Relaxed structures from a DFT study of CH3N(C)CH2CH2N(CH2)CH3 adsorbed on Al/Ni-terminated NiAl(110)

They can include metastable forms and reference structures, such as a clean host or a free molecule. Learned potentials proposed many of the starting structures, and made any amorphous part.

A slab (Al32C6H12N2Ni32), relaxed in rev-vdW-DF2 with the first 32 atoms held:
84
Lattice="9.9787 0 0 -3.3262 9.408 0 0 0 22.5" pbc="T T F"
Ni 0 0 6
Al 2.495 0 6
Ni 4.989 0 6
Al 7.484 0 6
Al -0.832 2.352 6
Ni 1.663 2.352 6
Al 4.158 2.352 6
Ni 6.652 2.352 6
Ni -1.663 4.704 6
Al 0.832 4.704 6
Ni 3.326 4.704 6
Al 5.821 4.704 6
Al -2.495 7.056 6
Ni 0 7.056 6
Al 2.495 7.056 6
Ni 4.989 7.056 6
Al 0.832 1.176 8.037
Ni 3.326 1.176 8.037
Al 5.821 1.176 8.037
Ni 8.316 1.176 8.037
Ni 0 3.528 8.037
Al 2.495 3.528 8.037
Ni 4.989 3.528 8.037
Al 7.484 3.528 8.037
Al -0.832 5.88 8.037
Ni 1.663 5.88 8.037
Al 4.158 5.88 8.037
Ni 6.653 5.88 8.037
Ni -1.663 8.232 8.037
Al 0.832 8.232 8.037
Ni 3.326 8.232 8.037
Al 5.821 8.232 8.037
Ni 0.005 0.033 10.011
Al 4.148 2.341 10.04
Al -0.831 2.371 10.036
Ni 1.662 2.354 10.032
Ni 6.649 2.373 10.043
Al 0.825 4.689 10.033
Ni 0.004 7.039 10.017
Al -0.828 9.407 10.037
Ni 1.684 9.376 10.044
Ni 3.35 4.723 10.092
Al 5.817 4.707 10.071
Ni 8.289 4.718 10.061
Ni 4.961 7.01 10.142
Al 2.51 7.054 10.082
Al 7.478 7.067 10.057
Al 4.158 9.393 10.071
Ni 1.626 5.821 11.943
Ni 3.319 1.144 11.972
Ni 8.344 1.23 11.956
Ni -0.001 3.54 11.987
Ni -1.645 8.273 11.978
Al 5.826 1.15 12.09
Ni 4.963 3.428 12.062
Al 7.507 3.522 12.135
Ni 6.66 5.962 12.101
Al 0.8 8.216 12.106
Ni 3.294 8.224 12.125
Al 5.851 8.301 12.056
Al 0.842 1.192 12.179
Al 2.492 3.504 12.153
Al -0.834 5.9 12.166
Al 4.152 5.883 12.424
C 5.921 4.606 13.239
C 3.286 7.87 14.095
N 3.97 6.55 14.434
H 5.801 7.552 14.445
H 2.268 7.82 14.507
N 5.897 4.495 14.594
H 3.811 8.683 14.62
H 4.796 2.707 14.794
H 2.139 5.57 14.782
H 6.546 2.54 15.095
C 5.253 6.862 15.107
C 5.673 3.201 15.243
C 3.099 5.723 15.297
H 7.205 5.979 15.325
C 6.15 5.657 15.438
H 3.556 4.739 15.47
H 5.035 7.415 16.041
H 5.512 3.342 16.32
H 2.924 6.232 16.262
H 6.002 5.353 16.483

A slab (Al32C6H12N2Ni32), relaxed in rev-vdW-DF2 with the first 32 atoms held:
84
Lattice="9.9787 0 0 -3.3262 9.408 0 0 0 22.5" pbc="T T F"
Ni 0 0 6
Al 2.495 0 6
Ni 4.989 0 6
Al 7.484 0 6
Al -0.832 2.352 6
Ni 1.663 2.352 6
Al 4.158 2.352 6
Ni 6.652 2.352 6
Ni -1.663 4.704 6
Al 0.832 4.704 6
Ni 3.326 4.704 6
Al 5.821 4.704 6
Al -2.495 7.056 6
Ni 0 7.056 6
Al 2.495 7.056 6
Ni 4.989 7.056 6
Al 0.832 1.176 8.037
Ni 3.326 1.176 8.037
Al 5.821 1.176 8.037
Ni 8.316 1.176 8.037
Ni 0 3.528 8.037
Al 2.495 3.528 8.037
Ni 4.989 3.528 8.037
Al 7.484 3.528 8.037
Al -0.832 5.88 8.037
Ni 1.663 5.88 8.037
Al 4.158 5.88 8.037
Ni 6.653 5.88 8.037
Ni -1.663 8.232 8.037
Al 0.832 8.232 8.037
Ni 3.326 8.232 8.037
Al 5.821 8.232 8.037
Ni 6.66 2.347 10.023
Al 9.149 2.335 10.048
Ni -1.657 4.702 10.048
Al 0.836 4.715 10.035
Ni 3.338 4.718 10.024
Al 5.835 4.71 10.039
Al 7.472 7.033 10.027
Ni 4.991 7.05 10.037
Al 4.153 9.399 10.042
Al 2.505 0.026 10.112
Ni 4.964 0.03 10.088
Ni 1.647 2.339 10.086
Al 4.155 2.359 10.056
Ni -0.034 7.056 10.059
Al 2.483 7.068 10.055
Ni -3.296 9.388 10.077
Ni 0.031 3.51 11.944
Ni 5.048 3.557 11.941
Ni 8.332 1.159 11.974
Ni 1.674 5.874 11.993
Ni -1.719 8.157 12.016
Ni 3.313 8.219 11.994
Al 5.873 1.182 12.145
Ni 3.403 1.265 12.111
Al 2.523 3.553 12.084
Ni 6.69 5.816 12.093
Al 0.821 8.22 12.133
Al 5.759 8.238 12.104
Al 7.525 3.485 12.153
Al -0.783 5.823 12.179
Al 4.165 5.872 12.161
Al 0.827 1.136 12.314
C 7.392 7.091 13.311
C 2.791 1.864 13.963
N 1.458 1.245 14.33
H 2.748 2.925 14.284
H -0.891 8.809 14.412
H 3.591 1.434 14.589
H 0.487 3.091 14.649
N 7.216 7.178 14.647
H 6.775 5.151 14.906
H 6.227 9.011 14.932
C -1.601 9.373 15.038
C 0.659 2.147 15.188
C -2.833 8.504 15.293
H -0.321 1.696 15.398
C 6.543 6.11 15.384
H 5.445 6.248 15.356
H 2.227 0.214 15.992
H 1.196 2.346 16.134
H 6.882 6.109 16.431
H 7.017 8.337 16.372

A slab (Al32C6H12N2Ni32), relaxed in rev-vdW-DF2 with the first 32 atoms held:
84
Lattice="9.9787 0 0 -3.3262 9.408 0 0 0 22.5" pbc="T T F"
Ni 0 0 6
Al 2.495 0 6
Ni 4.989 0 6
Al 7.484 0 6
Al -0.832 2.352 6
Ni 1.663 2.352 6
Al 4.158 2.352 6
Ni 6.652 2.352 6
Ni -1.663 4.704 6
Al 0.832 4.704 6
Ni 3.326 4.704 6
Al 5.821 4.704 6
Al -2.495 7.056 6
Ni 0 7.056 6
Al 2.495 7.056 6
Ni 4.989 7.056 6
Al 0.832 1.176 8.037
Ni 3.326 1.176 8.037
Al 5.821 1.176 8.037
Ni 8.316 1.176 8.037
Ni 0 3.528 8.037
Al 2.495 3.528 8.037
Ni 4.989 3.528 8.037
Al 7.484 3.528 8.037
Al -0.832 5.88 8.037
Ni 1.663 5.88 8.037
Al 4.158 5.88 8.037
Ni 6.653 5.88 8.037
Ni -1.663 8.232 8.037
Al 0.832 8.232 8.037
Ni 3.326 8.232 8.037
Al 5.821 8.232 8.037
Ni 1.669 2.37 10.038
Al 4.177 2.363 10.04
Ni -1.658 4.699 10.044
Ni 3.334 4.708 10.025
Al 5.825 4.689 10.031
Al 2.482 7.049 10.038
Ni 1.638 9.406 10.012
Al 4.13 9.376 10.03
Al 2.467 0 10.066
Ni 6.693 2.343 10.054
Al -0.816 2.369 10.053
Al 0.831 4.718 10.071
Ni 5.005 7.046 10.059
Al -2.498 7.083 10.108
Ni -0.037 7.088 10.073
Ni 6.608 9.403 10.102
Ni 3.358 1.22 11.945
Ni 8.274 1.079 11.991
Ni 5.027 3.524 11.985
Ni 6.633 5.813 11.956
Ni 1.678 5.91 11.99
Ni 3.303 8.188 11.972
Al 0.859 1.209 12.057
Al 5.811 1.153 12.124
Al 7.513 3.507 12.146
Al -0.829 5.893 12.133
Ni -1.68 8.295 12.148
Al 0.848 8.25 12.147
Ni 0.09 3.613 12.169
Al 2.549 3.551 12.168
Al 4.152 5.864 12.163
Al 5.769 8.196 12.392
C -0.771 2.239 13.195
C -2.236 8.824 14.044
H 1.127 0.476 14.349
H 7.082 6.306 14.277
H 7.566 0.8 14.445
N 6.381 8.299 14.445
N 9.214 2.055 14.545
H -1.457 8.328 14.65
H 0.66 3.538 14.899
C 6.53 6.933 14.998
C 8.383 1.016 15.15
H 5.541 6.483 15.157
C -0.098 2.975 15.458
C 5.745 9.114 15.528
H -0.823 3.691 15.889
H 7.088 6.973 15.952
H 4.956 8.488 15.977
H 7.939 1.416 16.08
H 0.381 2.42 16.281
H 6.517 9.279 16.306

A slab (Al32C6H12N2Ni32), relaxed in rev-vdW-DF2 with the first 32 atoms held:
84
Lattice="9.9787 0 0 -3.3262 9.408 0 0 0 22.5" pbc="T T F"
Ni 0 0 6
Al 2.495 0 6
Ni 4.989 0 6
Al 7.484 0 6
Al -0.832 2.352 6
Ni 1.663 2.352 6
Al 4.158 2.352 6
Ni 6.652 2.352 6
Ni -1.663 4.704 6
Al 0.832 4.704 6
Ni 3.326 4.704 6
Al 5.821 4.704 6
Al -2.495 7.056 6
Ni 0 7.056 6
Al 2.495 7.056 6
Ni 4.989 7.056 6
Al 0.832 1.176 8.037
Ni 3.326 1.176 8.037
Al 5.821 1.176 8.037
Ni 8.316 1.176 8.037
Ni 0 3.528 8.037
Al 2.495 3.528 8.037
Ni 4.989 3.528 8.037
Al 7.484 3.528 8.037
Al -0.832 5.88 8.037
Ni 1.663 5.88 8.037
Al 4.158 5.88 8.037
Ni 6.653 5.88 8.037
Ni -1.663 8.232 8.037
Al 0.832 8.232 8.037
Ni 3.326 8.232 8.037
Al 5.821 8.232 8.037
Ni 1.656 2.345 10.032
Al -0.822 2.366 10.023
Ni 6.657 2.364 10.039
Ni 3.335 4.693 10.041
Ni 0.023 7.048 10.023
Al -2.471 7.069 10.044
Al -0.831 9.403 10.036
Ni 1.68 9.373 10.041
Al 4.149 2.342 10.051
Al 0.831 4.699 10.055
Al 5.812 4.701 10.055
Ni 8.292 4.705 10.051
Al 2.527 7.06 10.095
Ni 5.028 7.08 10.143
Al 4.153 9.392 10.066
Ni 6.627 9.4 10.068
Ni 8.346 1.235 11.923
Ni 3.303 1.135 11.975
Ni -0.015 3.517 11.986
Ni 1.651 5.838 11.988
Ni 6.696 5.945 12.033
Ni -1.635 8.257 11.977
Al 5.781 1.176 12.061
Ni 4.939 3.429 12.122
Al 7.49 3.527 12.143
Al 4.131 5.847 12.087
Al 0.83 8.207 12.145
Al 0.84 1.175 12.151
Al 2.472 3.502 12.173
Al -0.815 5.888 12.15
Ni 3.377 8.334 12.154
Al 5.874 8.217 12.384
C 5.875 4.687 13.215
C 3.899 8.836 14.05
H 7.275 0.503 14.284
N 5.254 8.258 14.412
N 5.914 4.742 14.576
H 4.206 6.462 14.577
H 7.093 6.453 14.684
H 3.127 8.396 14.704
H 9.488 0.722 14.772
H 5.188 2.81 14.889
C 5.019 6.976 15.122
C 6.227 6.024 15.213
C 6.037 9.163 15.279
C 5.172 3.787 15.39
H 4.11 4.086 15.497
H -2.944 8.734 15.458
H 4.618 7.221 16.124
H 5.514 9.317 16.24
H 6.506 5.838 16.262
H 5.628 3.713 16.389

A slab (Al32C6H12N2Ni32), relaxed in rev-vdW-DF2 with the first 32 atoms held:
84
Lattice="9.9787 0 0 -3.3262 9.408 0 0 0 22.5" pbc="T T F"
Ni 0 0 6
Al 2.495 0 6
Ni 4.989 0 6
Al 7.484 0 6
Al -0.832 2.352 6
Ni 1.663 2.352 6
Al 4.158 2.352 6
Ni 6.652 2.352 6
Ni -1.663 4.704 6
Al 0.832 4.704 6
Ni 3.326 4.704 6
Al 5.821 4.704 6
Al -2.495 7.056 6
Ni 0 7.056 6
Al 2.495 7.056 6
Ni 4.989 7.056 6
Al 0.832 1.176 8.037
Ni 3.326 1.176 8.037
Al 5.821 1.176 8.037
Ni 8.316 1.176 8.037
Ni 0 3.528 8.037
Al 2.495 3.528 8.037
Ni 4.989 3.528 8.037
Al 7.484 3.528 8.037
Al -0.832 5.88 8.037
Ni 1.663 5.88 8.037
Al 4.158 5.88 8.037
Ni 6.653 5.88 8.037
Ni -1.663 8.232 8.037
Al 0.832 8.232 8.037
Ni 3.326 8.232 8.037
Al 5.821 8.232 8.037
Al 2.508 0.006 10.038
Ni 1.656 2.348 10.026
Al -0.835 2.366 10.031
Ni 6.648 2.355 10.044
Al 0.814 4.692 10.039
Ni 3.322 4.686 10.039
Al -2.466 7.088 10.029
Ni 0.026 7.058 10.012
Ni 9.964 0.009 10.059
Al 4.159 2.337 10.07
Al 5.806 4.685 10.053
Ni 8.276 4.712 10.053
Al 2.524 7.054 10.066
Ni 5.035 7.059 10.102
Ni 1.701 9.375 10.073
Al 4.162 9.38 10.108
Ni 1.632 5.835 11.944
Ni 3.312 1.145 11.99
Ni 8.336 1.241 11.956
Ni -0.036 3.531 11.985
Ni 6.696 5.977 11.989
Ni -1.639 8.275 11.971
Al 5.82 1.159 12.134
Al 7.457 3.547 12.145
Al 4.134 5.846 12.061
Al -0.82 5.902 12.123
Al 0.816 8.212 12.147
Ni 3.345 8.165 12.147
Al 0.839 1.191 12.164
Ni 4.901 3.438 12.169
Al 2.443 3.503 12.168
Al 5.875 8.266 12.393
C 5.767 4.812 13.193
C 3.904 7.621 14.04
H 7.874 0.733 14.282
H 3.873 6.56 14.343
H 7.41 6.253 14.44
N 5.261 8.153 14.445
N 5.767 4.991 14.544
H 3.12 8.11 14.645
H 4.339 3.512 14.909
C 8.428 0.108 15.002
C 6.595 6.033 15.147
H 9.414 0.564 15.165
C 5.124 4.053 15.454
C 5.901 7.34 15.526
H 5.855 3.316 15.838
H 7.868 0.061 15.955
H 6.687 7.969 15.976
H 7.043 5.634 16.075
H 4.683 4.589 16.31
H 5.13 7.169 16.304
